Relaxed structures: Fm-3m Ag(111) on P63/mmc MoTe2(0001)

13 cells of Ag(111) on 9 of MoTe2(0001), with [4-1-3] along [11-20]; the film is strained by +2.2% and +2.2% in the plane and −1.5% along its normal. The learned potential PET-MAD placed the film on the substrate, for up to three pairs of terminations. DFT then relaxed up to 6 Å on each side of the interface, with the rest of the substrate held and the rest of the film rigid, and the same atoms of each slab alone.

The interface (Ag65Mo36Te72), relaxed in r2SCAN+rVV10:
173
Lattice="10.6375 0 0 -5.3187 9.2123 0 0 0 50.4" pbc="T T F"
Te 1.768 1.024 6.778
Te 5.314 1.024 6.778
Te 8.86 1.024 6.778
Te -0.005 4.094 6.778
Te 3.541 4.094 6.778
Te 7.087 4.094 6.778
Te -1.778 7.165 6.778
Te 1.768 7.165 6.778
Te 5.314 7.165 6.778
Mo -0.007 2.048 8.567
Mo 3.539 2.048 8.567
Mo 7.085 2.048 8.567
Mo -1.78 5.119 8.567
Mo 1.766 5.119 8.567
Mo 5.312 5.119 8.567
Mo -3.553 8.19 8.567
Mo -0.007 8.19 8.567
Mo 3.539 8.19 8.567
Te 1.767 1.024 10.361
Te 5.313 1.024 10.361
Te 8.859 1.024 10.361
Te -0.006 4.094 10.361
Te 3.54 4.094 10.361
Te 7.086 4.094 10.361
Te -1.779 7.165 10.361
Te 1.767 7.165 10.361
Te 5.313 7.165 10.361
Te 0 2.047 13.839
Te 3.546 2.047 13.839
Te 7.092 2.047 13.839
Te -1.773 5.118 13.839
Te 1.773 5.118 13.839
Te 5.319 5.118 13.839
Te -3.546 8.189 13.839
Te 0 8.189 13.839
Te 3.546 8.189 13.839
Mo 1.773 1.024 15.634
Mo 5.319 1.024 15.634
Mo 8.865 1.024 15.634
Mo 0 4.094 15.634
Mo 3.546 4.094 15.634
Mo 7.092 4.094 15.634
Mo -1.773 7.165 15.634
Mo 1.773 7.165 15.634
Mo 5.319 7.165 15.634
Te 0 2.047 17.43
Te 3.546 2.047 17.43
Te 7.092 2.047 17.43
Te -1.773 5.118 17.43
Te 1.773 5.118 17.43
Te 5.319 5.118 17.43
Te -3.546 8.189 17.43
Te 0 8.189 17.43
Te 3.546 8.189 17.43
Te 1.773 1.024 20.959
Te 5.319 1.024 20.959
Te 8.865 1.024 20.959
Te 0 4.094 20.959
Te 3.546 4.094 20.959
Te 7.092 4.094 20.959
Te -1.773 7.165 20.959
Te 1.773 7.165 20.959
Te 5.319 7.165 20.959
Mo 0 2.047 22.754
Mo 3.546 2.047 22.754
Mo 7.092 2.047 22.754
Mo -1.773 5.118 22.754
Mo 1.773 5.118 22.754
Mo 5.319 5.118 22.754
Mo -3.546 8.189 22.754
Mo 0 8.189 22.754
Mo 3.546 8.189 22.754
Te 1.773 1.024 24.549
Te 5.319 1.024 24.549
Te 8.865 1.024 24.549
Te 0 4.094 24.549
Te 3.546 4.094 24.549
Te 7.092 4.094 24.549
Te -1.773 7.165 24.549
Te 1.773 7.165 24.549
Te 5.319 7.165 24.549
Te -0.009 2.042 28.021
Te 7.093 2.045 28.025
Te 3.55 2.051 28.02
Te -1.771 5.109 28.028
Te 1.771 5.116 28.038
Te 5.324 5.108 28.029
Te -3.539 8.176 28.016
Te 0.01 8.185 28.033
Te 3.542 8.176 28.033
Mo 1.773 1.017 29.802
Mo 5.32 1.027 29.818
Mo 8.858 1.015 29.82
Mo -0.004 4.084 29.824
Mo 3.548 4.093 29.825
Mo 7.096 4.087 29.823
Mo -1.768 7.158 29.817
Mo 1.773 7.159 29.838
Mo 5.328 7.156 29.817
Te 0 2.022 31.597
Te 3.533 2.044 31.598
Te 7.085 2.043 31.633
Te -1.77 5.109 31.627
Te 1.768 5.1 31.629
Te 5.331 5.118 31.627
Te -3.535 8.191 31.589
Te -0.01 8.2 31.618
Te 3.561 8.181 31.618
Ag 7.769 0.686 34.417
Ag 0.028 1.416 34.412
Ag 2.924 2.083 34.411
Ag 5.761 2.786 34.415
Ag -2.018 3.51 34.418
Ag 0.89 4.224 34.419
Ag 3.727 4.947 34.421
Ag 6.545 5.632 34.412
Ag -1.216 6.297 34.417
Ag 1.647 7.045 34.442
Ag 4.483 7.802 34.415
Ag -3.274 8.453 34.412
Ag -0.399 9.124 34.414
Ag 3.285 0.421 36.691
Ag 6.133 1.126 36.7
Ag 9.016 1.844 36.698
Ag 1.266 2.554 36.696
Ag 4.121 3.274 36.699
Ag 6.978 3.975 36.701
Ag -0.779 4.663 36.705
Ag 2.081 5.392 36.715
Ag 4.931 6.128 36.703
Ag -2.846 6.802 36.696
Ag 0.003 7.493 36.709
Ag 2.866 8.235 36.709
Ag -4.896 8.948 36.692
Ag 9.438 0.196 38.999
Ag 1.665 0.905 38.999
Ag 4.529 1.613 38.999
Ag 7.393 2.322 38.999
Ag -0.381 3.031 38.999
Ag 2.483 3.739 38.999
Ag 5.347 4.448 38.999
Ag -2.426 5.157 38.999
Ag 0.437 5.865 38.999
Ag 3.301 6.574 38.999
Ag 6.165 7.282 38.999
Ag -1.608 7.991 38.999
Ag 1.256 8.7 38.999
Ag 7.807 0.667 41.316
Ag 0.033 1.375 41.316
Ag 2.897 2.084 41.316
Ag 5.761 2.793 41.316
Ag -2.012 3.501 41.316
Ag 0.852 4.21 41.316
Ag 3.716 4.918 41.316
Ag 6.579 5.627 41.316
Ag -1.194 6.336 41.316
Ag 1.67 7.045 41.316
Ag 4.534 7.753 41.316
Ag -3.24 8.462 41.316
Ag -0.376 9.17 41.316
Ag 3.303 0.433 43.634
Ag 6.167 1.141 43.634
Ag 9.031 1.85 43.634
Ag 1.257 2.559 43.634
Ag 4.121 3.267 43.634
Ag 6.985 3.976 43.634
Ag -0.788 4.684 43.634
Ag 2.076 5.393 43.634
Ag 4.94 6.102 43.634
Ag -2.834 6.81 43.634
Ag 0.03 7.519 43.634
Ag 2.894 8.228 43.634
Ag -4.88 8.936 43.634

The strained slab of Fm-3m Ag(111) alone (Ag65), relaxed in r2SCAN+rVV10:
65
Lattice="10.6375 0 0 -5.3187 9.2123 0 0 0 22.4" pbc="T T F"
Ag 7.787 0.673 6.609
Ag 0.014 1.382 6.609
Ag 2.877 2.091 6.609
Ag 5.741 2.799 6.609
Ag 8.605 3.508 6.609
Ag 0.832 4.217 6.609
Ag 3.696 4.925 6.609
Ag 6.559 5.634 6.609
Ag -1.214 6.342 6.609
Ag 1.651 7.05 6.609
Ag 4.514 7.76 6.609
Ag -3.259 8.468 6.609
Ag -0.395 9.176 6.609
Ag 3.284 0.43 8.895
Ag 6.148 1.139 8.895
Ag 9.012 1.847 8.895
Ag 1.238 2.556 8.895
Ag 4.102 3.265 8.895
Ag 6.967 3.973 8.895
Ag -0.807 4.682 8.895
Ag 2.057 5.39 8.895
Ag 4.921 6.1 8.895
Ag -2.853 6.808 8.895
Ag 0.011 7.517 8.895
Ag 2.875 8.225 8.895
Ag -4.898 8.934 8.895
Ag 9.426 0.196 11.191
Ag 1.652 0.905 11.191
Ag 4.516 1.613 11.191
Ag 7.38 2.322 11.191
Ag -0.394 3.031 11.191
Ag 2.47 3.739 11.191
Ag 5.334 4.448 11.191
Ag -2.439 5.157 11.191
Ag 0.425 5.865 11.191
Ag 3.289 6.574 11.191
Ag 6.153 7.282 11.191
Ag -1.621 7.991 11.191
Ag 1.243 8.7 11.191
Ag 7.794 0.667 13.508
Ag 0.021 1.375 13.508
Ag 2.885 2.084 13.508
Ag 5.749 2.793 13.508
Ag 8.613 3.501 13.508
Ag 0.839 4.21 13.508
Ag 3.703 4.919 13.508
Ag 6.567 5.627 13.508
Ag -1.207 6.336 13.508
Ag 1.657 7.045 13.508
Ag 4.521 7.753 13.508
Ag -3.252 8.462 13.508
Ag -0.388 9.171 13.508
Ag 3.291 0.433 15.826
Ag 6.154 1.141 15.826
Ag 9.018 1.85 15.826
Ag 1.245 2.559 15.826
Ag 4.109 3.267 15.826
Ag 6.973 3.976 15.826
Ag -0.801 4.685 15.826
Ag 2.063 5.393 15.826
Ag 4.927 6.102 15.826
Ag -2.846 6.81 15.826
Ag 0.017 7.519 15.826
Ag 2.881 8.228 15.826
Ag -4.892 8.937 15.826
